Relaxed structures from a DFT study of the reaction RhCl(CO)2* → Rh(CO)2* + Cl* on Rh(111) precovered with 6.0 O per nm²

They can include metastable forms and reference structures, such as a clean host or a free molecule. Learned potentials proposed many of the starting structures, and made any amorphous part.

A slab (O6Rh64), relaxed in rev-vdW-DF2 with the first 32 atoms held:
70
Lattice="10.7803 0 0 -5.3901 9.336 0 0 0 25" pbc="T T F"
Rh 0 1.556 6
Rh 2.695 1.556 6
Rh 5.39 1.556 6
Rh 8.085 1.556 6
Rh -1.347 3.89 6
Rh 1.347 3.89 6
Rh 4.043 3.89 6
Rh 6.738 3.89 6
Rh -2.695 6.224 6
Rh 0 6.224 6
Rh 2.695 6.224 6
Rh 5.39 6.224 6
Rh -4.043 8.558 6
Rh -1.348 8.558 6
Rh 1.348 8.558 6
Rh 4.043 8.558 6
Rh 1.347 0.778 8.2
Rh 4.043 0.778 8.2
Rh 6.738 0.778 8.2
Rh 9.433 0.778 8.2
Rh 0 3.112 8.2
Rh 2.695 3.112 8.2
Rh 5.39 3.112 8.2
Rh 8.085 3.112 8.2
Rh -1.347 5.446 8.2
Rh 1.347 5.446 8.2
Rh 4.043 5.446 8.2
Rh 6.738 5.446 8.2
Rh -2.695 7.78 8.2
Rh 0 7.78 8.2
Rh 2.695 7.78 8.2
Rh 5.39 7.78 8.2
Rh -0.001 0.003 10.346
Rh 2.701 4.665 10.348
Rh -1.352 7 10.328
Rh 5.393 0.003 10.357
Rh 1.366 2.34 10.374
Rh 4.053 2.333 10.378
Rh 6.73 2.336 10.365
Rh 9.428 2.323 10.365
Rh 0.012 4.672 10.374
Rh 5.373 4.667 10.386
Rh 8.07 4.664 10.354
Rh 1.352 7.007 10.381
Rh 4.036 6.99 10.378
Rh 6.726 7.006 10.356
Rh -2.687 9.335 10.393
Rh 2.695 9.323 10.393
Rh -0.019 1.612 12.526
Rh -1.372 3.881 12.524
Rh -2.681 6.184 12.499
Rh 2.652 1.496 12.573
Rh 8.121 1.564 12.578
Rh 1.276 3.886 12.601
Rh 6.767 3.92 12.574
Rh -0.044 6.209 12.561
Rh 2.677 6.229 12.576
Rh -1.408 8.504 12.592
Rh 4.068 8.546 12.59
Rh -4.036 8.577 12.596
Rh 5.404 1.548 12.659
Rh 5.412 6.252 12.685
Rh 1.376 8.532 12.721
Rh 4.032 3.871 12.882
O 6.848 0.832 13.877
O 3.922 2.118 13.893
O 5.584 4.695 13.914
O 2.472 4.778 13.866
O -0.108 7.702 13.852
O 5.414 7.883 13.89
